Relaxed point defects in Pb3SnTe4 (P4/mmm)

Each is one defect in a periodic cell, named by the atoms that it adds and removes. Nearby atoms may have rearranged, and its site needn't be the most stable one. Unless it was free, the lattice is the bulk crystal's, which may come from another functional.

Sn in place of one Te atom (Pb18Sn7Te23, charge -2), relaxed in r2SCAN+rVV10:
48
Lattice="-9.127 4.5635 0 -9.127 -9.127 0 4.5635 0 12.9044" pbc="T T T"
Te -11.468 -6.83 0.006
Pb -9.078 -4.582 0.003
Pb -18.227 -4.541 -0.001
Pb -13.673 -0.017 0.036
Pb -11.354 -6.866 3.207
Te -13.746 -4.586 3.229
Te -9.175 -4.563 3.219
Te -4.623 -4.571 3.214
Te -9.193 -0.013 3.219
Te -4.615 -0.007 3.237
Te -0.068 -0.026 3.199
Pb -11.36 -2.324 3.274
Pb -6.787 -2.305 3.257
Pb -2.24 -2.307 3.306
Pb -6.807 2.27 3.256
Pb -6.81 -6.877 3.444
Sn -6.87 -6.833 6.435
Sn -13.66 -4.413 6.448
Te -11.514 -2.284 6.426
Te -7.008 -2.252 6.428
Te -2.478 -2.309 6.427
Sn -4.393 0.034 6.431
Sn 0.218 0.193 6.435
Te -6.999 2.301 6.433
Te -2.411 2.326 6.433
Sn -8.875 -4.687 6.452
Sn -4.546 -4.746 6.479
Sn -9.044 0.034 6.462
Pb -6.796 -6.856 9.453
Te -13.736 -4.576 9.601
Te -9.18 -4.555 9.634
Te -4.612 -4.551 9.622
Pb -6.794 -2.297 9.644
Pb -2.23 -2.277 9.605
Te -9.176 0.003 9.599
Te -4.616 0.007 9.616
Te -0.053 0.003 9.642
Pb -2.236 2.292 9.619
Pb -11.373 -2.289 9.698
Pb -6.813 2.288 9.656
Te -2.354 -6.844 12.84
Pb -9.09 -4.571 12.895
Te -6.912 -2.279 12.875
Te -2.348 -2.265 12.865
Te 2.203 -2.281 12.884
Pb -4.53 0.004 12.897
Pb 0.053 0.03 12.869
Te -2.35 2.289 12.88

Sn in place of one Te atom (Pb18Sn7Te23, charge +3, atomic moments summing to 0.5 μB), relaxed in r2SCAN+rVV10:
48
Lattice="-9.127 4.5635 0 -9.127 -9.127 0 4.5635 0 12.9044" pbc="T T T"
Te -6.905 -2.3 0.004
Te -2.32 -2.266 0.013
Pb -4.569 -0.044 0.083
Pb -11.619 -6.672 3.029
Pb -6.662 -6.533 2.955
Pb -11.38 -2.251 3.143
Te -13.783 -4.496 3.213
Te -9.194 -4.535 3.23
Te -4.395 -4.316 3.215
Pb -6.856 -2.287 3.23
Pb -2.084 -2.178 3.232
Te -9.181 0.018 3.231
Pb -6.913 2.251 3.214
Te -4.711 0.098 3.256
Sn -8.994 -8.026 4.607
Te -11.357 -6.856 6.326
Sn -13.535 -4.577 6.284
Te -6.914 -6.847 6.36
Sn -4.496 -4.697 6.438
Te -11.485 -2.353 6.387
Te -2.428 -2.352 6.44
Te -6.853 -2.283 6.421
Sn -8.992 -4.469 6.456
Sn -8.991 -0.147 6.455
Sn -4.436 -0.049 6.503
Te -6.904 2.096 6.453
Sn -0.041 -0.715 6.844
Pb -6.885 -6.907 9.637
Te -9.162 -4.576 9.571
Te -4.646 -4.637 9.562
Pb -11.39 -2.306 9.602
Te -9.156 -0.034 9.579
Te -4.571 -0.039 9.592
Pb -2.256 2.264 9.644
Te -13.739 -4.595 9.657
Pb -6.819 -2.317 9.677
Te -0.089 -0.085 9.673
Pb -6.779 2.174 9.743
Pb -2.328 -2.43 9.783
Pb -13.647 -4.602 12.732
Te -6.893 -6.861 12.821
Te -2.308 -6.836 12.821
Pb -9.104 -4.568 12.757
Pb -4.574 -4.596 12.842
Pb -9.067 0.001 12.817
Te -2.307 2.283 12.847
Te -6.877 -2.28 12.871
Pb -4.52 -0.008 12.887

Te in place of one Pb atom (Pb17Sn6Te25, charge -2), loosely relaxed in r2SCAN+rVV10:
48
Lattice="-9.127 4.5635 0 -9.127 -9.127 0 4.5635 0 12.9044" pbc="T T T"
Te -7.206 -7.145 0.009
Te -11.344 -6.533 0.036
Pb -13.733 -4.481 0.047
Pb -14.086 -0.464 0.035
Pb -8.809 -0.087 0.005
Te -6.976 2.491 0.016
Te -1.591 -0.541 0.114
Pb -2.227 -1.998 2.862
Pb -11.391 -6.758 3.231
Pb -6.85 -6.786 3.242
Te -13.616 -4.474 3.222
Te -4.519 -4.525 3.25
Pb -11.384 -2.181 3.18
Pb -6.836 -2.199 3.168
Pb -6.877 2.43 3.153
Te -9.041 -4.483 3.268
Te -9.04 0.08 3.262
Te -4.531 0.101 3.329
Te 0.089 0.107 3.522
Sn -4.662 -4.549 6.381
Te -11.285 -2.276 6.432
Te -6.697 -2.262 6.42
Te -2.142 -2.257 6.379
Sn -4.662 0.022 6.424
Te -11.272 -6.795 6.477
Te -6.703 -6.817 6.486
Sn -9.21 -4.539 6.467
Sn -9.259 0.016 6.451
Sn -0.095 0.029 6.453
Te -6.718 2.271 6.455
Sn -13.768 -4.577 6.551
Te -13.675 -4.574 9.531
Te -9.066 -4.533 9.611
Te -4.469 -4.526 9.606
Pb -2.256 -2.235 9.571
Te -9.125 -0.066 9.599
Te -4.471 0.005 9.617
Pb -6.842 -6.809 9.746
Pb -11.505 -2.337 9.71
Pb -6.852 -2.258 9.651
Pb -6.92 2.242 9.693
Pb -2.333 2.349 9.742
Te 0.083 0.047 9.765
Te -6.869 1.324 12.735
Pb -4.488 -4.517 12.883
Te -1.94 -2.362 12.875
Te -6.714 -2.302 12.862
Pb -0.041 0.23 12.887

Te in place of one Pb atom (Pb17Sn6Te25, charge -4), loosely relaxed in r2SCAN+rVV10:
48
Lattice="-9.127 4.5635 0 -9.127 -9.127 0 4.5635 0 12.9044" pbc="T T T"
Te -11.283 -6.561 0.045
Pb -13.693 -4.578 0.005
Pb -9.007 -4.43 0.006
Te -11.395 -2.346 0.006
Te -6.676 -2.276 0.04
Pb -5.064 -5.021 0.356
Te -9.302 3.443 0.422
Pb -2.142 -2.119 2.575
Pb -7.219 2.587 2.673
Pb -6.855 -2.105 3.123
Pb -6.963 -6.794 3.17
Pb -11.467 -6.689 3.171
Te -13.796 -4.484 3.227
Pb -11.519 -2.188 3.17
Te -9.162 0.037 3.245
Te -9.111 -4.427 3.305
Te -4.517 0.085 3.299
Te -4.557 -4.458 3.418
Te -0.065 0.275 3.734
Sn -4.672 0.072 6.333
Te -6.799 2.284 6.333
Sn -9.216 -4.492 6.438
Te -11.293 -6.754 6.513
Te -6.71 -6.777 6.519
Sn -13.813 -4.567 6.518
Sn -4.669 -4.477 6.465
Te -11.348 -2.294 6.457
Te -6.72 -2.225 6.469
Te -2.16 -2.225 6.459
Sn -9.296 0.038 6.464
Sn -0.111 0.081 6.568
Te -13.683 -4.609 9.542
Te -9.157 -0.074 9.533
Pb -6.867 2.227 9.535
Te -9.043 -4.522 9.616
Te -4.458 0.021 9.618
Pb -6.758 -6.768 9.747
Te -4.444 -4.484 9.674
Pb -6.835 -2.19 9.729
Pb -2.193 -2.184 9.681
Pb -11.487 -2.319 9.782
Te 0.194 0.029 9.804
Pb -2.248 2.339 9.759
Te -7.461 1.394 12.598
Te -1.598 1.814 12.794
Te -2.783 -7.239 12.882
Pb 0.747 -0.076 12.887
Pb -4.578 0.39 12.861

Te in place of one Pb atom (Pb17Sn6Te25, charge -6), relaxed in r2SCAN+rVV10:
48
Lattice="-9.127 4.5635 0 -9.127 -9.127 0 4.5635 0 12.9044" pbc="T T T"
Te -8.056 -7.452 0.009
Te -11.678 -6.507 0
Pb -14.001 -4.604 0.013
Pb -9.175 -4.525 0.003
Te -7.028 -2.241 0.004
Pb -14.42 -1.018 0.011
Pb -2.184 -2.128 2.627
Pb -6.74 -6.62 2.674
Pb -11.34 -6.73 3.147
Pb -6.795 -2.161 3.098
Te -9.195 0.079 3.114
Te -13.778 -4.483 3.157
Pb -11.482 -2.14 3.227
Pb -6.86 2.398 3.209
Te -9.118 -4.419 3.308
Te -4.517 0.104 3.292
Te 0.026 0.122 3.511
Te -4.537 -4.363 3.564
Te -11.391 -6.783 6.438
Te -11.382 -2.195 6.418
Te -6.835 -2.218 6.445
Sn -4.349 0.101 6.433
Sn 0.208 0.11 6.415
Sn -8.901 0.156 6.422
Te -6.809 2.363 6.416
Te -6.815 -6.732 6.487
Sn -8.927 -4.455 6.472
Sn -13.451 -4.443 6.493
Sn -4.36 -4.417 6.457
Te -2.238 -2.172 6.467
Te -8.951 0.119 9.317
Te -13.492 -4.515 9.398
Te -9.048 -4.506 9.595
Te -4.465 0.044 9.578
Pb -6.607 -6.824 9.666
Pb -6.739 -2.223 9.737
Pb -2.081 -2.231 9.692
Te 0.177 0.027 9.733
Te -4.442 -4.48 9.763
Pb -2.131 2.3 9.817
Pb -11.141 -2.045 10.217
Pb -6.6 2.42 10.205
Te -6.992 -2.385 12.866
Pb 0.45 -0.136 12.874
Pb -4.844 0.187 12.894
Te -7.925 1.201 12.864
Te -2.083 1.945 12.889
Te -5.449 3.537 12.883

Te in place of one Pb atom (Pb17Sn6Te25, charge -3, atomic moments summing to 0.6 μB), loosely relaxed in r2SCAN+rVV10:
48
Lattice="-9.127 4.5635 0 -9.127 -9.127 0 4.5635 0 12.9044" pbc="T T T"
Te -11.28 -6.64 0.027
Pb -13.606 -4.561 0.012
Te -16.328 -2.672 0.019
Te -11.312 -2.28 0.008
Te -6.712 -2.224 0.012
Pb -4.152 -0.051 0.01
Pb -9.12 0.289 0.004
Pb -5.032 -4.938 0.062
Te -9.673 3.564 0.501
Pb -2.176 -2.05 2.826
Pb -7.071 2.483 2.924
Pb -6.867 -2.145 3.132
Pb -6.884 -6.771 3.166
Pb -11.422 -6.715 3.158
Te -13.715 -4.507 3.242
Pb -11.502 -2.209 3.174
Te -9.073 -4.451 3.285
Te -4.556 -4.495 3.26
Te -9.136 0.039 3.281
Te -4.533 0.124 3.315
Te 0.026 0.221 3.694
Te -6.769 2.269 6.318
Sn -9.207 -4.516 6.439
Sn -4.677 -4.512 6.382
Te -2.137 -2.233 6.442
Sn -4.672 0.058 6.371
Te -11.26 -6.773 6.487
Te -6.685 -6.798 6.501
Sn -13.796 -4.582 6.54
Te -11.322 -2.306 6.461
Te -6.7 -2.235 6.455
Sn -9.304 0.017 6.451
Sn -0.099 0.068 6.557
Pb -6.906 2.241 9.548
Te -13.692 -4.631 9.591
Te -9.028 -4.523 9.62
Te -4.433 -4.503 9.622
Pb -2.23 -2.187 9.637
Te -9.16 -0.096 9.583
Te -4.453 0.027 9.646
Pb -6.794 -6.778 9.737
Pb -11.507 -2.356 9.742
Pb -6.834 -2.212 9.701
Pb -2.266 2.354 9.719
Te 0.17 0.037 9.809
Te -7.332 1.554 12.587
Te -1.776 2.033 12.821
Pb -4.511 -4.499 12.882

Te in place of one Sn atom (Pb18Sn5Te25, charge -2), loosely relaxed in r2SCAN+rVV10:
48
Lattice="-9.127 4.5635 0 -9.127 -9.127 0 4.5635 0 12.9044" pbc="T T T"
Pb -4.53 -4.519 0.032
Te -6.824 -2.296 0.049
Te -11.336 -2.246 0.006
Te -2.224 -2.234 0.052
Te 0.113 0.122 2.947
Pb -11.348 -6.803 3.23
Pb -6.788 -6.763 3.205
Te -13.631 -4.499 3.198
Pb -11.383 -2.203 3.241
Pb -6.814 -2.191 3.239
Te -9.086 -4.506 3.271
Te -4.537 -4.515 3.336
Te -9.079 0.083 3.307
Te -4.574 0.097 3.271
Pb -6.847 2.409 3.328
Pb -2.154 -1.972 3.479
Te -1.52 -0.59 6.245
Te -7.133 -7.013 6.399
Te -11.471 -6.506 6.423
Sn -4.987 -4.935 6.393
Sn -9.137 -4.536 6.41
Te -11.246 -2.297 6.431
Sn -8.938 -0.108 6.428
Sn -4.508 0.206 6.393
Sn -13.779 -4.506 6.453
Te -6.603 -2.369 6.469
Te -6.845 2.393 6.466
Te -2.349 -3.205 6.694
Te -13.645 -4.517 9.51
Pb -6.938 -6.927 9.606
Te -9.081 -4.526 9.62
Pb -11.396 -2.252 9.621
Pb -6.812 -2.275 9.642
Pb -2.247 2.291 9.624
Te -4.602 -4.63 9.725
Pb -2.342 -2.349 9.693
Te -9.031 0.011 9.726
Te -4.515 0.027 9.66
Te -0.015 -0.027 9.712
Pb -6.851 2.329 9.676
Pb -13.637 -4.542 12.827
Pb -0.022 0.009 12.797
Te -6.837 -6.842 12.891
Pb -4.59 -4.582 12.886
Pb -9.102 -4.541 12.888
Te -11.332 -2.23 12.863
Pb -4.559 0.068 12.89
Te -2.228 2.321 12.887

Te in place of one Sn atom (Pb18Sn5Te25, charge +1, atomic moments summing to 0.6 μB), relaxed in r2SCAN+rVV10:
48
Lattice="-9.127 4.5635 0 -9.127 -9.127 0 4.5635 0 12.9044" pbc="T T T"
Te -11.368 -6.842 0.009
Te -15.943 -2.294 0.036
Te -11.361 -2.282 0.033
Te -6.793 -2.285 0.018
Te -11.374 2.264 0.019
Te -6.804 2.286 0.023
Pb -2.391 -2.307 3.136
Pb -11.491 -6.792 3.175
Pb -6.956 -6.829 3.211
Pb -11.498 -2.267 3.207
Pb -6.928 -2.258 3.195
Te -4.519 0.022 3.246
Pb -6.921 2.292 3.192
Te -4.573 -4.578 3.31
Te -13.683 -4.537 3.329
Te -9.091 -4.53 3.302
Te -9.101 0.012 3.294
Te -0.024 -0.021 3.446
Sn -13.795 -4.643 6.394
Sn -4.74 -4.606 6.388
Sn -9.22 -4.513 6.404
Te -0.381 -0.254 6.424
Sn -9.142 -0.108 6.389
Sn -4.627 0.011 6.398
Te -6.698 -6.787 6.464
Te -11.367 -6.573 6.452
Te -2.142 -2.465 6.474
Te -11.239 -2.243 6.464
Te -6.649 -2.238 6.466
Te -6.616 2.162 6.459
Pb -6.937 -6.822 9.633
Te -4.491 0.022 9.644
Te 0.012 -0.018 9.552
Pb -6.906 2.276 9.638
Pb -2.334 2.337 9.633
Te -4.54 -4.571 9.661
Te -13.666 -4.541 9.71
Te -9.073 -4.528 9.68
Pb -11.472 -2.259 9.658
Pb -6.895 -2.253 9.682
Pb -2.37 -2.301 9.735
Te -9.081 0.006 9.665
Pb -4.643 -4.567 12.85
Pb -0.076 -4.596 12.84
Pb -9.193 -4.548 12.848
Pb -4.624 0.002 12.846
Pb 4.471 -0.01 12.841
Pb -0.09 0.02 12.86

Te in place of one Sn atom (Pb36Sn11Te49, charge +2), relaxed in r2SCAN+rVV10:
96
Lattice="-9.127 0 12.9044 -4.5635 9.127 -12.9044 -4.5635 -9.127 -12.9044" pbc="T T T"
Te -9.07 0.002 -22.422
Te -6.889 -2.228 -19.376
Te -9.151 0.091 -19.362
Te -9.082 -0.001 -16.329
Pb -6.785 -2.278 -16.167
Te -13.652 -0.004 -16.208
Te -9.066 4.537 -16.193
Pb -11.382 -2.289 -16.141
Pb -11.392 2.295 -16.103
Pb -6.782 2.296 -16.137
Pb -9.069 4.562 -12.951
Te -6.788 -6.862 -12.933
Pb -9.075 -4.56 -12.95
Te -11.348 -2.29 -12.928
Te -6.787 -2.295 -12.93
Pb -13.637 -0.001 -12.934
Te -11.343 2.266 -12.917
Te -6.779 2.27 -12.929
Te -6.788 6.837 -12.915
Pb -9.068 0.004 -12.826
Pb -6.814 -6.856 -9.747
Pb -15.902 -2.29 -9.691
Pb -11.37 -2.297 -9.718
Pb -6.794 -2.306 -9.722
Te -13.623 -0.016 -9.659
Te -9.062 -0.024 -9.679
Pb -15.904 2.29 -9.737
Pb -11.359 2.287 -9.697
Pb -6.787 2.278 -9.699
Pb -6.8 6.843 -9.71
Te -13.645 -4.579 -9.645
Te -9.083 -4.587 -9.641
Te -4.506 -4.6 -9.646
Te -4.516 -0.023 -9.642
Te -9.074 4.547 -9.634
Te -13.627 4.556 -9.622
Te -4.512 4.559 -9.644
Te -6.698 -6.959 -6.462
Te -11.411 -6.825 -6.475
Sn -13.657 -4.61 -6.48
Sn -9.173 -4.474 -6.504
Sn -4.585 -4.478 -6.487
Te -11.285 -2.349 -6.476
Te -6.758 -2.335 -6.478
Sn -4.615 0.039 -6.484
Sn -13.717 0.061 -6.496
Te -11.341 2.21 -6.469
Te -6.806 2.256 -6.471
Te -15.738 2.362 -6.476
Sn -9.125 4.558 -6.51
Sn -4.547 4.592 -6.483
Sn -13.719 4.703 -6.468
Te -6.963 6.737 -6.467
Te -11.317 6.83 -6.474
Sn -9.102 9.102 -6.476
Sn -9.155 0.064 -6.419
Pb -11.369 -6.847 -3.259
Te -13.653 -4.575 -3.296
Te -9.082 -4.585 -3.284
Pb -6.804 -2.296 -3.263
Te -13.623 -0.014 -3.3
Te -9.069 -0.019 -3.299
Te -4.524 -0.019 -3.285
Pb -2.256 2.28 -3.267
Te -13.629 4.561 -3.302
Te -9.076 4.552 -3.303
Te -4.516 4.563 -3.295
Pb -11.38 -2.285 -3.241
Pb -2.256 -2.281 -3.238
Pb -11.366 2.293 -3.234
Pb -6.794 2.293 -3.238
Pb -11.36 6.844 -3.225
Te -11.352 -6.858 -0.021
Pb -13.639 -4.566 -0.032
Pb -9.077 -4.555 -0.041
Te -11.343 -2.298 -0.022
Te -6.782 -2.3 -0.025
Pb -13.649 -0.005 -0.041
Pb -9.076 -0.002 -0.032
Pb -4.512 -0.006 -0.032
Te -11.347 2.265 -0.024
Te -6.79 2.271 -0.017
Pb -13.629 4.573 -0.016
Pb -9.072 4.554 -0.034
Te -11.35 6.839 -0.009
Pb -11.381 -2.304 3.186
Pb -6.793 -2.292 3.164
Pb -11.379 2.278 3.189
Pb -6.796 2.264 3.186
Te -9.084 -0.024 3.264
Te -4.524 -0.013 3.263
Te -11.336 -2.314 6.437
Sn -9.142 0.057 6.371
Te -11.371 2.266 6.423
Te -9.085 -0.015 9.645
Pb -9.069 0 12.795

Te in place of one Pb atom (Pb35Sn12Te49, charge +2), relaxed in r2SCAN+rVV10:
96
Lattice="-9.127 0 12.9044 -4.5635 9.127 -12.9044 -4.5635 -9.127 -12.9044" pbc="T T T"
Te -9.033 -0.022 -22.672
Sn -13.612 -0.013 -19.346
Sn -9.042 -0.01 -19.299
Te -9.024 -0.016 -16.238
Te -9.032 -4.572 -16.135
Pb -11.336 -2.294 -16.147
Pb -6.741 -2.301 -16.136
Te -13.591 -0.01 -16.145
Pb -11.332 2.279 -16.137
Pb -6.742 2.277 -16.134
Te -9.029 4.551 -16.14
Te -6.66 -6.984 -12.888
Pb -9.082 -4.514 -12.901
Te -11.287 -2.307 -12.892
Te -6.753 -2.3 -12.891
Te -18.18 -0.009 -12.894
Pb -13.618 -0.004 -12.892
Te -11.282 2.287 -12.892
Te -6.743 2.28 -12.897
Pb -9.035 4.512 -12.896
Te -6.684 6.946 -12.89
Pb -9.03 -0.012 -12.845
Pb -6.769 -6.858 -9.622
Te -13.596 -4.572 -9.627
Te -9.024 -4.58 -9.63
Te -4.467 -4.588 -9.615
Pb -15.869 -2.305 -9.624
Pb -11.324 -2.294 -9.629
Pb -6.742 -2.3 -9.649
Te -13.584 -0.019 -9.628
Te -9.024 -0.014 -9.634
Te -4.468 -0.012 -9.616
Pb -15.872 2.27 -9.619
Pb -11.326 2.266 -9.624
Pb -6.743 2.27 -9.647
Te -13.602 4.542 -9.627
Te -9.038 4.546 -9.619
Te -4.47 4.56 -9.616
Pb -6.769 6.82 -9.627
Te -11.317 -6.857 -6.435
Te -6.735 -6.866 -6.434
Sn -13.591 -4.575 -6.432
Sn -9.04 -4.554 -6.443
Sn -4.476 -4.593 -6.448
Te -15.873 -2.287 -6.433
Te -11.3 -2.295 -6.431
Te -6.748 -2.288 -6.435
Sn -13.613 -0.02 -6.439
Sn -9.023 -0.015 -6.448
Sn -4.458 -0.007 -6.44
Te -15.874 2.267 -6.439
Te -11.31 2.271 -6.435
Te -6.757 2.281 -6.435
Sn -9.04 4.526 -6.438
Sn -13.592 4.552 -6.436
Sn -4.48 4.559 -6.449
Te -11.325 6.841 -6.436
Te -6.742 6.839 -6.44
Pb -11.31 -6.843 -3.254
Pb -6.745 -2.297 -3.251
Pb -2.209 -2.301 -3.262
Pb -2.208 2.282 -3.264
Te -13.596 -4.581 -3.246
Te -9.031 -4.576 -3.244
Pb -11.327 -2.294 -3.228
Te -13.591 -0.011 -3.249
Te -9.035 -0.009 -3.24
Te -4.484 -0.005 -3.236
Pb -11.329 2.277 -3.228
Pb -6.744 2.276 -3.24
Te -13.598 4.562 -3.249
Te -9.042 4.558 -3.236
Pb -11.306 6.822 -3.247
Pb -9.054 -0.021 -0.051
Te -11.397 -6.958 0.018
Pb -13.625 -4.556 0.013
Pb -9.035 -4.546 0.019
Te -11.326 -2.313 0.025
Te -6.783 -2.319 0.025
Pb -13.602 -0.019 0.012
Pb -4.499 -0.009 0.014
Te -11.325 2.275 0.021
Te -6.801 2.296 0.025
Pb -13.598 4.535 0.005
Pb -9.035 4.508 0.021
Te -11.413 6.948 0.016
Pb -11.33 -2.303 3.25
Pb -6.747 -2.312 3.268
Te -4.486 -0.016 3.283
Pb -11.329 2.28 3.253
Pb -6.74 2.275 3.271
Te -9.036 -0.009 3.368
Sn -9.042 -0.025 6.418
Te -11.311 -2.286 6.465
Te -11.307 2.268 6.46
Te -9.031 -0.006 9.799
